Relaxed point defects in Zn5Mg4Al5BeNaLi4Te20 (I-4)

Each is one defect in a periodic cell, named by the atoms that it adds and removes. Nearby atoms may have rearranged, and its site needn't be the most stable one. Unless it was free, the lattice is the bulk crystal's, which may come from another functional.

One Te vacancy (Al10Be2Li8Mg8Na2Te39Zn10, charge +2), relaxed in r2SCAN:
79
Lattice="0 0 12.2809 14.0416 0 0 0 14.0416 0" pbc="T T T"
Al 12.626 4.214 0.043
Mg 2.755 5.639 0.035
Al 7.022 6.992 -0.001
Zn 0.03 0.096 0.088
Mg 11.263 8.346 0.107
Al 1.451 9.824 0.117
Te 2.186 0.737 1.511
Te 6.163 2.242 1.459
Te 10.612 3.449 1.545
Te 5.012 6.334 1.548
Te 7.871 11.806 1.467
Te 11.89 13.354 1.471
Te 9.009 7.65 1.607
Te 3.462 10.57 1.619
Te 0.524 5.039 1.652
Te 13.505 9.015 1.662
Zn 11.296 1.374 3.041
Be 0.021 7.043 3.001
Zn 8.319 9.755 3.034
Li 12.585 11.191 2.992
Zn 2.714 12.69 3.025
Na 6.983 0.003 3.135
Li 1.443 2.866 3.061
Zn 5.629 4.266 3.074
Li 9.827 5.511 3.109
Li 4.223 8.376 3.085
Te 12.108 6.416 4.499
Te 1.974 7.503 4.481
Te 0.615 12.04 4.541
Te 13.394 1.954 4.553
Te 3.576 3.562 4.592
Te 10.446 10.436 4.56
Te 9.297 0.848 4.701
Te 7.682 4.842 4.684
Te 6.317 9.166 4.701
Te 4.72 13.134 4.734
Mg 2.168 10.029 5.532
Al 10.619 8.138 5.638
Mg 12.66 4.125 6.125
Al 2.817 5.555 6.098
Zn 6.898 6.957 6.125
Al 0.065 0.008 6.159
Mg 4.244 1.396 6.248
Al 8.436 2.807 6.228
Al 5.649 11.214 6.264
Mg 9.769 12.635 6.253
Te 4.82 6.312 7.64
Te 9.102 7.624 7.626
Te 10.466 3.52 7.729
Te 0.817 4.883 7.659
Te 12.099 13.253 7.69
Te 1.986 0.726 7.758
Te 6.5 1.964 7.816
Te 3.633 10.47 7.782
Te 7.573 12.056 7.845
Na 13.892 7.458 8.845
Li 8.462 9.845 9.149
Be 7.028 0.004 9.246
Li 11.236 1.362 9.233
Li 5.594 4.167 9.169
Zn 9.804 5.557 9.242
Li 2.866 12.674 9.221
Zn 1.341 2.815 9.259
Zn 4.264 8.339 9.252
Zn 12.638 11.779 9.721
Te 9.031 0.504 10.627
Te 5.041 13.515 10.641
Te 3.445 3.457 10.701
Te 7.695 5.012 10.694
Te 11.888 6.199 10.729
Te 6.365 8.991 10.701
Te 10.618 10.554 10.735
Te 13.348 2.158 10.819
Te 2.123 7.897 10.752
Te 0.824 11.962 10.93
Al 4.2 1.444 12.203
Mg 8.424 2.766 12.198
Mg 5.622 11.245 12.195
Al 9.845 12.617 12.232

One Te vacancy (Al10Be2Li8Mg8Na2Te39Zn10, charge -2), loosely relaxed in r2SCAN:
79
Lattice="0 0 12.2809 14.0416 0 0 0 14.0416 0" pbc="T T T"
Al 12.646 4.22 0.047
Mg 2.754 5.685 0
Al 6.989 7.031 0.004
Mg 11.268 8.434 0.025
Zn 0.057 0.002 0.074
Al 1.445 9.872 0.099
Te 7.999 11.719 1.34
Te 11.899 13.343 1.446
Te 6.152 2.268 1.486
Te 10.594 3.426 1.508
Te 2.212 0.665 1.554
Te 0.566 5.045 1.64
Te 4.968 6.401 1.597
Te 9.009 7.673 1.552
Te 3.497 10.529 1.63
Te 13.515 8.997 1.664
Zn 11.28 1.36 3.028
Li 1.436 2.844 3.026
Li 12.567 11.199 3.042
Na 7.052 13.938 3
Zn 5.592 4.315 3.117
Li 9.764 5.529 3.053
Be 13.992 6.988 3.108
Zn 8.471 9.762 3.124
Zn 2.747 12.582 3.131
Li 4.075 8.432 3.322
Te 11.968 6.377 4.336
Te 13.364 2.012 4.534
Te 3.502 3.654 4.626
Te 10.517 10.381 4.635
Te 0.623 12.005 4.617
Te 9.273 0.825 4.696
Te 7.661 4.855 4.701
Te 1.763 7.687 4.703
Te 6.363 9.177 4.693
Te 4.788 13.176 4.719
Mg 12.636 4.28 6.03
Al 13.992 0.01 6.118
Al 2.71 5.683 6.142
Mg 4.206 1.428 6.224
Al 8.458 2.815 6.21
Zn 7.058 7.046 6.23
Al 11.689 8.403 6.215
Mg 9.885 12.572 6.234
Al 5.568 11.174 6.263
Mg 0.69 9.885 6.557
Te 4.812 6.366 7.62
Te 9.262 7.683 7.556
Te 1.948 0.733 7.713
Te 10.471 3.557 7.716
Te 0.737 4.961 7.735
Te 3.48 10.471 7.667
Te 12.137 13.246 7.75
Te 6.495 1.967 7.795
Te 7.564 12.02 7.811
Zn 13.461 10.917 8.71
Na 13.605 7.749 8.771
Li 11.277 1.362 9.197
Zn 1.312 2.826 9.216
Li 5.582 4.207 9.151
Zn 9.764 5.689 9.177
Zn 4.163 8.434 9.187
Li 8.566 9.782 9.197
Be 7.05 14.01 9.2
Li 2.839 12.628 9.25
Te 10.887 10.548 10.518
Te 9.052 0.481 10.589
Te 5.06 13.516 10.644
Te 3.439 3.44 10.708
Te 7.681 5.026 10.706
Te 11.875 6.176 10.75
Te 2.053 7.899 10.721
Te 6.315 8.988 10.657
Te 13.377 2.144 10.852
Te 0.784 11.951 10.925
Al 9.995 12.487 12.055
Al 4.189 1.423 12.231
Mg 8.414 2.742 12.163
Mg 5.642 11.221 12.203

One Te vacancy (Al10Be2Li8Mg8Na2Te39Zn10, charge +1, atomic moments summing to 0.3 μB), relaxed in r2SCAN:
79
Lattice="0 0 12.2809 14.0416 0 0 0 14.0416 0" pbc="T T T"
Al 12.628 4.223 0.035
Zn 0.011 0.07 0.065
Mg 11.272 8.322 0.102
Al 1.415 9.782 0.09
Te 2.178 0.699 1.491
Te 6.15 2.242 1.465
Te 10.608 3.468 1.546
Te 4.981 6.329 1.534
Te 7.896 11.754 1.489
Te 11.885 13.361 1.471
Te 0.538 5.029 1.637
Te 9.003 7.643 1.585
Te 3.444 10.53 1.586
Te 13.499 8.994 1.68
Zn 11.297 1.396 3.041
Li 1.44 2.843 3.035
Be 14.018 6.992 3.049
Li 12.548 11.186 3.01
Zn 2.721 12.647 3.011
Zn 5.608 4.271 3.087
Li 9.809 5.548 3.135
Li 4.234 8.374 3.111
Zn 8.42 9.716 3.114
Na 7.001 14.023 3.112
Te 12.06 6.418 4.459
Te 1.971 7.491 4.489
Te 0.614 12.043 4.536
Te 13.396 1.967 4.56
Te 3.551 3.56 4.604
Te 10.497 10.391 4.622
Te 9.299 0.851 4.699
Te 7.665 4.839 4.686
Te 6.345 9.154 4.706
Te 4.726 13.122 4.716
Mg 2.063 9.991 5.601
Mg 12.671 4.198 6.082
Al 2.811 5.559 6.128
Al 11.217 8.327 6.108
Al 0.058 0.013 6.158
Mg 4.25 1.385 6.237
Al 8.455 2.818 6.225
Zn 6.985 6.972 6.165
Mg 9.796 12.594 6.2
Al 5.658 11.198 6.25
Te 4.84 6.319 7.634
Te 9.146 7.64 7.614
Te 10.478 3.556 7.719
Te 0.797 4.938 7.692
Te 12.085 13.28 7.692
Te 1.984 0.742 7.755
Te 6.508 1.958 7.806
Te 3.629 10.477 7.773
Te 7.587 12.046 7.829
Na 13.649 7.629 8.585
Li 11.221 1.396 9.224
Zn 1.328 2.848 9.247
Li 5.609 4.171 9.167
Zn 9.795 5.629 9.225
Zn 4.196 8.32 9.249
Li 8.432 9.794 9.152
Li 2.854 12.677 9.226
Be 7.037 14.033 9.231
Zn 12.614 11.746 9.678
Te 9.027 0.5 10.634
Te 5.05 13.502 10.642
Te 3.448 3.449 10.693
Te 7.706 5.007 10.7
Te 11.919 6.198 10.707
Te 1.994 7.875 10.658
Te 6.305 8.973 10.701
Te 10.605 10.542 10.733
Te 13.349 2.156 10.816
Te 0.796 11.936 10.909
Al 4.197 1.434 12.199
Mg 8.422 2.768 12.208
Mg 5.635 11.231 12.214
Al 9.841 12.602 12.238
Mg 2.724 5.663 12.264
Al 7.009 6.985 12.279

One Te vacancy (Al10Be2Li8Mg8Na2Te39Zn10, charge -1, atomic moments summing to 0.4 μB), loosely relaxed in r2SCAN:
79
Lattice="0 0 12.2809 14.0416 0 0 0 14.0416 0" pbc="T T T"
Mg 2.747 5.668 0.029
Al 6.996 7.019 0.013
Mg 11.272 8.421 0.025
Al 12.651 4.213 0.068
Al 1.44 9.857 0.057
Te 8.025 11.695 1.353
Te 11.914 13.339 1.427
Te 2.18 0.635 1.495
Te 6.147 2.264 1.49
Te 10.601 3.446 1.542
Te 4.974 6.401 1.601
Te 9.03 7.646 1.562
Te 3.48 10.536 1.589
Te 0.548 5.064 1.682
Te 13.516 9.011 1.652
Zn 11.291 1.356 3.023
Li 1.442 2.82 3.004
Li 12.603 11.212 3.028
Na 7.065 13.936 2.985
Zn 5.596 4.314 3.111
Li 9.81 5.549 3.121
Be 14.02 7.046 3.127
Zn 8.461 9.72 3.115
Zn 2.753 12.59 3.094
Li 4.088 8.448 3.28
Te 13.369 2.015 4.535
Te 12.018 6.462 4.455
Te 3.506 3.651 4.611
Te 10.519 10.423 4.634
Te 0.642 12.026 4.609
Te 9.276 0.834 4.689
Te 7.67 4.854 4.698
Te 1.798 7.724 4.713
Te 6.36 9.178 4.692
Te 4.785 13.182 4.696
Al 14.016 0.023 6.12
Mg 12.659 4.261 6.067
Al 2.73 5.682 6.127
Mg 4.214 1.432 6.218
Al 8.457 2.816 6.217
Zn 7.024 7.025 6.188
Al 11.4 8.434 6.202
Al 5.563 11.192 6.243
Mg 9.848 12.612 6.254
Mg 0.893 9.955 6.537
Te 4.823 6.365 7.617
Te 9.204 7.678 7.611
Te 1.958 0.747 7.719
Te 10.476 3.553 7.723
Te 0.766 4.967 7.73
Te 3.514 10.484 7.716
Te 12.142 13.227 7.739
Te 6.498 1.969 7.798
Te 7.545 12.019 7.814
Zn 13.209 10.854 8.672
Na 13.643 7.699 8.779
Li 11.277 1.358 9.219
Zn 1.326 2.839 9.227
Li 5.585 4.204 9.152
Zn 9.78 5.655 9.215
Zn 4.177 8.411 9.207
Li 8.523 9.81 9.219
Be 7.046 14.016 9.208
Li 2.856 12.659 9.259
Te 10.858 10.529 10.502
Te 9.052 0.481 10.598
Te 3.445 3.447 10.715
Te 7.685 5.016 10.714
Te 2.061 7.868 10.715
Te 6.318 8.979 10.675
Te 5.071 13.514 10.654
Te 13.38 2.149 10.845
Te 11.888 6.167 10.756
Te 0.733 11.872 10.798
Al 10.001 12.491 12.057
Al 4.19 1.423 12.226
Mg 8.42 2.745 12.188
Mg 5.656 11.221 12.208
Zn 0.049 13.992 12.267

One Na vacancy (Al10Be2Li8Mg8NaTe40Zn10, charge -1), relaxed in r2SCAN:
79
Lattice="0 0 12.2809 14.0416 0 0 0 14.0416 0" pbc="T T T"
Al 12.623 4.254 0.011
Al 7.019 7.019 0
Al 1.414 9.787 0.015
Te 6.132 2.276 1.449
Te 7.903 11.764 1.448
Te 2.152 0.656 1.454
Te 10.604 3.485 1.533
Te 3.432 10.557 1.537
Te 11.888 13.385 1.455
Te 4.993 6.372 1.552
Te 9.044 7.669 1.551
Te 0.528 5.035 1.652
Te 13.507 9.003 1.653
Zn 11.321 1.422 3.04
Li 1.438 2.822 3.004
Li 12.605 11.217 3.004
Zn 2.716 12.62 3.041
Na 7.021 0.001 3.066
Zn 5.597 4.305 3.098
Li 9.844 5.583 3.132
Be 0 7.019 3.069
Li 4.198 8.458 3.133
Zn 8.439 9.737 3.097
Te 12.056 6.489 4.485
Te 1.985 7.55 4.484
Te 13.391 2.025 4.583
Te 3.535 3.584 4.603
Te 10.503 10.457 4.598
Te 0.648 12.014 4.587
Te 9.294 0.885 4.69
Te 7.676 4.87 4.681
Te 6.363 9.172 4.683
Te 4.747 13.155 4.687
Al 14.039 -0.001 6.137
Mg 12.726 4.296 6.138
Al 2.764 5.602 6.125
Al 11.273 8.439 6.121
Mg 1.313 9.741 6.138
Mg 4.22 1.394 6.227
Al 8.464 2.852 6.226
Zn 7.019 7.02 6.181
Al 5.574 11.188 6.226
Mg 9.817 12.643 6.227
Te 4.846 6.348 7.61
Te 9.193 7.692 7.608
Te 1.956 0.736 7.734
Te 10.488 3.584 7.719
Te 3.55 10.456 7.72
Te 12.079 13.303 7.733
Te 6.497 1.989 7.794
Te 0.81 5.045 7.767
Te 13.225 8.997 7.765
Te 7.539 12.05 7.797
Be 7.021 -0.001 9.208
Li 11.24 1.41 9.237
Zn 1.319 2.884 9.173
Li 5.611 4.218 9.181
Zn 9.904 5.695 9.242
Zn 4.134 8.344 9.245
Li 8.434 9.821 9.18
Zn 12.716 11.157 9.174
Li 2.802 12.63 9.238
Te 9.011 0.519 10.62
Te 12.065 6.207 10.648
Te 5.031 13.519 10.623
Te 3.433 3.469 10.695
Te 7.758 5.06 10.686
Te 1.975 7.834 10.654
Te 6.285 8.978 10.682
Te 10.606 10.572 10.7
Te 13.369 2.171 10.81
Te 0.671 11.869 10.807
Zn 0 -0.001 12.239
Al 4.167 1.446 12.19
Mg 8.416 2.797 12.189
Mg 5.622 11.239 12.19
Al 9.872 12.594 12.193
Mg 2.721 5.705 12.279
Mg 11.317 8.332 12.278

One Li vacancy (Al10Be2Li7Mg8Na2Te40Zn10, charge -1), relaxed in r2SCAN:
79
Lattice="0 0 12.2809 14.0416 0 0 0 14.0416 0" pbc="T T T"
Zn 0.002 0.01 0.003
Mg 2.822 5.563 0.048
Al 12.603 4.187 0.089
Mg 11.249 8.409 0.101
Al 1.446 9.847 0.08
Te 2.162 0.702 1.447
Te 6.149 2.253 1.435
Te 7.881 11.778 1.443
Te 11.876 13.362 1.456
Te 10.559 3.432 1.552
Te 0.533 5.032 1.649
Te 5.036 6.359 1.586
Te 9 7.663 1.589
Te 3.46 10.62 1.579
Te 13.525 9.007 1.662
Zn 11.272 1.369 3.048
Li 1.453 2.833 3.031
Li 12.596 11.216 3.022
Na 7.017 0.003 3.069
Zn 5.663 4.275 3.088
Li 9.84 5.566 3.126
Be 0.015 7.015 3.07
Li 4.2 8.458 3.108
Zn 8.369 9.745 3.09
Zn 2.756 12.703 3.051
Te 13.373 1.99 4.537
Te 12.059 6.494 4.476
Te 1.999 7.54 4.48
Te 0.661 12.065 4.543
Te 3.591 3.567 4.575
Te 10.449 10.468 4.566
Te 9.268 0.873 4.712
Te 7.703 4.852 4.693
Te 6.329 9.163 4.699
Te 4.759 13.204 4.723
Mg 1.402 9.806 6.038
Al 0.008 0.013 6.144
Mg 12.643 4.232 6.06
Al 2.881 5.603 6.087
Al 11.189 8.439 6.064
Zn 6.961 6.978 6.191
Al 5.582 11.207 6.218
Mg 9.8 12.647 6.237
Mg 4.285 1.444 6.302
Al 8.411 2.823 6.269
Te 0.875 4.759 7.573
Te 9.17 7.69 7.602
Te 13.171 9.272 7.579
Te 1.988 0.669 7.741
Te 10.47 3.592 7.719
Te 4.885 6.216 7.673
Te 3.57 10.431 7.717
Te 12.057 13.387 7.736
Te 7.532 12.064 7.799
Te 6.492 2.076 7.891
Zn 4.307 8.316 9.149
Be 7.01 0.041 9.18
Zn 9.689 5.626 9.24
Na 0.007 7.01 9.216
Li 8.455 9.844 9.153
Zn 12.683 11.295 9.23
Li 2.837 12.594 9.249
Li 11.22 1.459 9.265
Zn 1.427 2.775 9.271
Te 9.006 0.531 10.617
Te 3.552 3.483 10.616
Te 7.541 5.023 10.602
Te 5.034 13.529 10.616
Te 6.359 9.007 10.683
Te 10.604 10.588 10.708
Te 13.378 2.172 10.825
Te 11.762 6.146 10.835
Te 2.275 7.88 10.843
Te 0.687 11.881 10.825
Mg 8.368 2.85 12.124
Al 4.173 1.483 12.156
Al 7.029 6.98 12.245
Mg 5.622 11.258 12.164
Al 9.845 12.62 12.193

One Mg vacancy (Al10Be2Li8Mg7Na2Te40Zn10, charge -2), loosely relaxed in r2SCAN:
79
Lattice="0 0 12.2809 14.0416 0 0 0 14.0416 0" pbc="T T T"
Zn 0.041 14.028 0.015
Al 12.607 4.181 0.081
Mg 2.792 5.672 0.097
Mg 11.226 8.418 0.103
Al 1.497 9.885 0.16
Te 7.764 11.686 1.239
Te 2.187 0.694 1.448
Te 6.153 2.23 1.46
Te 3.55 10.661 1.471
Te 11.897 13.345 1.456
Te 10.587 3.422 1.576
Te 5.044 6.37 1.592
Te 8.997 7.655 1.594
Te 0.516 5.037 1.666
Te 13.502 9.007 1.66
Zn 11.291 1.332 3.049
Li 1.458 2.813 3.008
Li 4.186 8.553 3.047
Zn 8.374 9.869 2.97
Li 12.606 11.214 3.043
Zn 2.765 12.591 2.982
Na 7.041 13.884 2.956
Zn 5.661 4.274 3.052
Li 9.844 5.577 3.107
Be 14.033 7.037 3.07
Te 13.383 1.98 4.546
Te 12.046 6.506 4.487
Te 2.002 7.548 4.458
Te 3.596 3.557 4.571
Te 10.436 10.486 4.554
Te 0.675 12.064 4.553
Te 9.237 0.85 4.668
Te 7.702 4.871 4.676
Te 6.354 9.209 4.654
Te 4.767 13.173 4.688
Mg 12.646 4.232 6.039
Al 2.855 5.597 6.047
Mg 1.429 9.817 6.042
Zn 7.008 7.06 6.116
Al 11.186 8.474 6.06
Mg 4.246 1.37 6.245
Al 8.431 2.829 6.205
Al 5.59 11.21 6.226
Mg 9.781 12.641 6.244
Al 0.01 14.035 6.154
Te 0.874 4.764 7.572
Te 4.865 6.358 7.591
Te 9.167 7.714 7.611
Te 13.18 9.285 7.567
Te 10.471 3.573 7.697
Te 3.579 10.44 7.727
Te 12.051 13.376 7.733
Te 1.995 0.641 7.761
Te 6.504 1.988 7.807
Te 7.536 12.053 7.82
Li 5.576 4.204 9.145
Zn 1.392 2.751 9.242
Zn 9.736 5.642 9.189
Na 0.008 7.028 9.217
Li 8.382 9.822 9.247
Be 6.978 0 9.271
Li 11.215 1.436 9.271
Zn 4.372 8.403 9.28
Zn 12.691 11.293 9.26
Li 2.928 12.595 9.338
Te 9.036 0.506 10.626
Te 3.441 3.494 10.72
Te 7.675 5.006 10.697
Te 10.615 10.579 10.703
Te 5.095 13.481 10.693
Te 13.369 2.16 10.826
Te 11.777 6.146 10.832
Te 2.241 7.913 10.844
Te 6.316 9.091 10.812
Te 0.7 11.878 10.828
Al 4.223 1.39 12.123
Mg 8.403 2.747 12.188
Al 7.007 7.071 12.219
Al 9.804 12.566 12.259

One Mg vacancy (Al10Be2Li8Mg7Na2Te40Zn10, charge -1, atomic moments summing to 0.6 μB), relaxed in r2SCAN:
79
Lattice="0 0 12.2809 14.0416 0 0 0 14.0416 0" pbc="T T T"
Al 7.044 7.016 0.032
Zn 0.008 14.031 0.016
Al 12.616 4.179 0.085
Mg 2.792 5.65 0.104
Mg 11.258 8.398 0.095
Al 1.48 9.898 0.164
Te 7.697 11.505 1.09
Te 2.17 0.697 1.452
Te 6.15 2.229 1.471
Te 3.552 10.655 1.457
Te 11.837 13.323 1.458
Te 10.588 3.417 1.57
Te 5.04 6.361 1.615
Te 9.05 7.608 1.626
Te 0.521 5.04 1.674
Te 13.506 9.01 1.67
Na 7.019 13.8 2.835
Li 1.461 2.826 3.034
Zn 8.356 9.784 2.976
Li 12.605 11.212 3.046
Zn 2.786 12.61 2.968
Zn 11.266 1.328 3.057
Zn 5.665 4.262 3.087
Be 14.04 7.038 3.08
Li 4.165 8.551 3.05
Li 9.868 5.528 3.154
Te 13.369 1.973 4.538
Te 12.053 6.51 4.496
Te 2.004 7.556 4.478
Te 10.406 10.502 4.526
Te 0.692 12.066 4.533
Te 9.177 0.835 4.624
Te 3.603 3.588 4.613
Te 7.695 4.879 4.696
Te 6.333 9.202 4.653
Te 4.796 13.178 4.666
Mg 12.653 4.23 6.044
Al 11.173 8.486 6.04
Mg 1.431 9.83 6.044
Al 2.857 5.63 6.094
Zn 7.007 7.067 6.13
Al 0.016 14.033 6.14
Mg 4.248 1.369 6.24
Al 8.412 2.816 6.199
Al 5.602 11.225 6.219
Mg 9.774 12.663 6.229
Te 13.165 9.309 7.544
Te 0.872 4.772 7.594
Te 9.167 7.715 7.609
Te 10.459 3.56 7.684
Te 4.881 6.42 7.655
Te 3.588 10.486 7.74
Te 12.045 13.39 7.714
Te 1.997 0.64 7.752
Te 6.493 1.995 7.816
Te 7.539 12.071 7.82
Li 5.562 4.214 9.147
Zn 1.397 2.745 9.24
Zn 9.758 5.638 9.178
Na 0.005 7.062 9.202
Li 8.45 9.866 9.198
Zn 12.706 11.318 9.23
Be 6.973 0.015 9.271
Li 11.226 1.443 9.268
Zn 4.316 8.491 9.333
Li 2.92 12.619 9.362
Te 9.028 0.513 10.627
Te 3.442 3.49 10.72
Te 7.67 5.036 10.681
Te 10.645 10.552 10.677
Te 5.106 13.48 10.714
Te 13.371 2.158 10.828
Te 11.792 6.137 10.82
Te 0.692 11.888 10.833
Te 2.246 7.917 10.865
Te 6.432 9.104 10.864
Al 4.213 1.396 12.135
Mg 8.395 2.769 12.194
Al 9.811 12.538 12.182

One Zn vacancy (Al10Be2Li8Mg8Na2Te40Zn9, charge -2), relaxed in r2SCAN:
79
Lattice="0 0 12.2809 14.0416 0 0 0 14.0416 0" pbc="T T T"
Al 12.624 4.198 0.008
Al 7.021 7.02 -0.001
Al 1.419 9.84 0.007
Mg 2.803 5.548 0.118
Mg 11.244 8.487 0.118
Te 2.182 0.659 1.38
Te 6.242 2.278 1.425
Te 7.798 11.762 1.425
Te 11.864 13.382 1.374
Te 10.611 3.466 1.57
Te 5.048 6.354 1.61
Te 8.995 7.686 1.608
Te 3.43 10.575 1.569
Te 0.517 5.03 1.667
Te 13.528 9.008 1.667
Li 1.459 2.741 2.95
Li 12.593 11.3 2.947
Zn 11.283 1.285 2.974
Be 0.003 7.019 3.045
Zn 2.765 12.755 2.977
Na 7.026 0.003 3.078
Zn 5.677 4.248 3.088
Li 9.851 5.569 3.108
Li 4.195 8.472 3.107
Zn 8.365 9.792 3.087
Te 13.368 1.964 4.522
Te 3.581 3.551 4.545
Te 12.056 6.483 4.473
Te 1.99 7.553 4.473
Te 10.465 10.487 4.54
Te 0.68 12.075 4.524
Te 9.282 0.878 4.717
Te 7.715 4.857 4.695
Te 6.329 9.181 4.696
Te 4.767 13.163 4.716
Mg 12.657 4.197 6.033
Al 2.831 5.58 6.033
Al 11.211 8.457 6.029
Mg 1.386 9.838 6.031
Zn 7.021 7.019 6.14
Al 0.001 14.04 6.139
Mg 4.202 1.383 6.249
Al 5.584 11.208 6.249
Mg 9.842 12.653 6.246
Al 8.46 2.829 6.25
Te 0.877 4.761 7.567
Te 4.859 6.326 7.585
Te 9.184 7.711 7.583
Te 13.163 9.277 7.563
Te 10.49 3.576 7.739
Te 3.552 10.46 7.736
Te 1.964 0.675 7.756
Te 6.486 1.985 7.807
Te 7.558 12.05 7.807
Te 12.076 13.362 7.755
Li 5.571 4.19 9.173
Zn 9.794 5.675 9.193
Na 0.002 7.023 9.201
Zn 4.249 8.363 9.192
Li 8.478 9.846 9.172
Be 7.022 14.038 9.234
Li 11.305 1.451 9.333
Zn 1.284 2.758 9.308
Zn 12.755 11.278 9.303
Li 2.744 12.586 9.328
Te 9.01 0.512 10.612
Te 5.033 13.525 10.614
Te 3.466 3.427 10.711
Te 7.688 5.045 10.673
Te 6.357 8.993 10.668
Te 10.578 10.609 10.713
Te 13.384 2.175 10.909
Te 11.768 6.24 10.851
Te 2.28 7.798 10.856
Te 0.662 11.856 10.898
Mg 8.492 2.797 12.163
Mg 5.55 11.238 12.161
Al 4.2 1.417 12.273
Al 9.843 12.622 12.273

One Be vacancy (Al10BeLi8Mg8Na2Te40Zn10, charge -2), relaxed in r2SCAN:
79
Lattice="0 0 12.2809 14.0416 0 0 0 14.0416 0" pbc="T T T"
Al 7.019 7.02 0.035
Al 12.69 4.138 0.055
Mg 2.676 5.602 0.119
Mg 11.363 8.434 0.121
Al 1.349 9.899 0.058
Te 6.135 2.26 1.446
Te 7.901 11.78 1.446
Te 2.147 0.667 1.453
Te 11.893 13.372 1.454
Te 10.604 3.445 1.552
Te 0.471 4.996 1.617
Te 4.999 6.369 1.583
Te 9.039 7.669 1.584
Te 13.569 9.036 1.619
Te 3.435 10.594 1.554
Zn 11.318 1.4 3.041
Li 1.436 2.874 2.954
Li 12.611 11.164 2.953
Zn 2.721 12.64 3.042
Na 7.022 0 3.069
Zn 5.62 4.298 3.098
Zn 8.42 9.742 3.095
Li 9.901 5.589 3.184
Li 4.147 8.45 3.185
Te 12.024 6.552 4.522
Te 2.02 7.49 4.52
Te 13.392 2.018 4.552
Te 3.576 3.583 4.587
Te 10.466 10.457 4.582
Te 0.649 12.021 4.556
Te 9.282 0.883 4.693
Te 7.692 4.874 4.681
Te 6.351 9.168 4.685
Te 4.761 13.156 4.691
Mg 12.625 4.342 6.016
Mg 1.415 9.696 6.018
Al 14.04 -0.001 6.103
Al 2.88 5.668 6.082
Al 11.16 8.373 6.081
Mg 4.232 1.407 6.203
Al 8.457 2.856 6.221
Zn 7.02 7.02 6.19
Al 5.582 11.184 6.222
Mg 9.808 12.63 6.201
Te 0.883 4.764 7.579
Te 13.155 9.277 7.58
Te 1.993 0.655 7.697
Te 10.467 3.598 7.721
Te 4.911 6.307 7.675
Te 9.129 7.732 7.675
Te 3.57 10.443 7.722
Te 12.045 13.384 7.696
Te 6.497 1.982 7.794
Te 7.544 12.057 7.795
Be 7.022 -0.001 9.21
Li 11.185 1.427 9.211
Zn 1.35 2.746 9.197
Li 5.595 4.163 9.206
Zn 9.767 5.669 9.222
Na 0.001 7.021 9.209
Zn 4.273 8.372 9.221
Li 8.45 9.875 9.205
Zn 12.688 11.295 9.198
Li 2.856 12.613 9.214
Te 9.005 0.522 10.624
Te 5.037 13.517 10.625
Te 13.328 2.107 10.742
Te 3.423 3.446 10.695
Te 7.677 5.024 10.724
Te 6.364 9.014 10.72
Te 10.618 10.592 10.699
Te 0.711 11.932 10.744
Te 11.786 6.134 10.837
Te 2.256 7.904 10.84
Zn -0.001 -0.001 12.228
Al 4.163 1.436 12.197
Mg 8.428 2.786 12.217
Mg 5.609 11.251 12.216
Al 9.875 12.603 12.198

One Be vacancy (Al10BeLi8Mg8Na2Te40Zn10, charge -1, atomic moments summing to 0.6 μB), relaxed in r2SCAN:
79
Lattice="0 0 12.2809 14.0416 0 0 0 14.0416 0" pbc="T T T"
Al 12.655 4.185 0.039
Al 7.03 7.023 0.034
Al 1.376 9.882 0.031
Mg 2.75 5.62 0.062
Mg 11.318 8.448 0.088
Te 2.14 0.692 1.464
Te 6.141 2.261 1.451
Te 7.891 11.776 1.452
Te 11.894 13.348 1.465
Te 10.618 3.449 1.56
Te 0.517 5.043 1.569
Te 5.012 6.371 1.589
Te 9.047 7.672 1.596
Te 13.574 8.958 1.576
Te 3.422 10.602 1.552
Zn 11.328 1.384 3.038
Li 1.444 2.896 2.991
Li 12.601 11.123 2.958
Zn 2.705 12.654 3.038
Na 7.021 0 3.072
Zn 5.65 4.301 3.097
Li 4.1 8.443 3.141
Zn 8.392 9.74 3.099
Li 9.954 5.601 3.168
Te 13.397 2.017 4.548
Te 0.631 12.017 4.544
Te 3.599 3.576 4.587
Te 12.135 6.585 4.568
Te 1.948 7.456 4.569
Te 10.452 10.456 4.578
Te 9.288 0.884 4.684
Te 7.728 4.882 4.668
Te 6.311 9.158 4.666
Te 4.747 13.156 4.676
Mg 12.64 4.302 6.051
Al 2.867 5.602 6.12
Al 11.159 8.414 6.107
Mg 1.367 9.733 6.051
Al 14.034 14.038 6.106
Mg 4.235 1.39 6.212
Al 8.457 2.849 6.215
Zn 7.019 7.019 6.155
Al 5.576 11.19 6.207
Mg 9.801 12.641 6.207
Te 0.88 4.732 7.617
Te 13.137 9.293 7.618
Te 1.988 0.635 7.701
Te 10.464 3.6 7.719
Te 4.913 6.31 7.654
Te 9.12 7.729 7.653
Te 3.566 10.433 7.705
Te 12.04 13.4 7.705
Te 6.499 1.981 7.792
Te 7.533 12.055 7.788
Li 11.186 1.443 9.232
Zn 1.354 2.707 9.223
Li 5.595 4.159 9.193
Zn 9.745 5.668 9.204
Na 0.004 7.017 9.207
Zn 4.299 8.377 9.201
Li 8.453 9.881 9.194
Zn 12.681 11.329 9.22
Li 2.855 12.597 9.219
Be 7.02 14.039 9.211
Te 9.003 0.524 10.629
Te 5.033 13.514 10.625
Te 3.434 3.432 10.689
Te 7.673 5.027 10.721
Te 6.377 9.015 10.718
Te 10.608 10.609 10.698
Te 13.332 2.123 10.782
Te 11.769 6.157 10.815
Te 2.275 7.909 10.807
Te 0.704 11.934 10.766
Al 4.172 1.43 12.204
Mg 8.428 2.788 12.217
Mg 5.61 11.251 12.212
Al 9.862 12.609 12.207
Zn 14.037 0.001 12.259
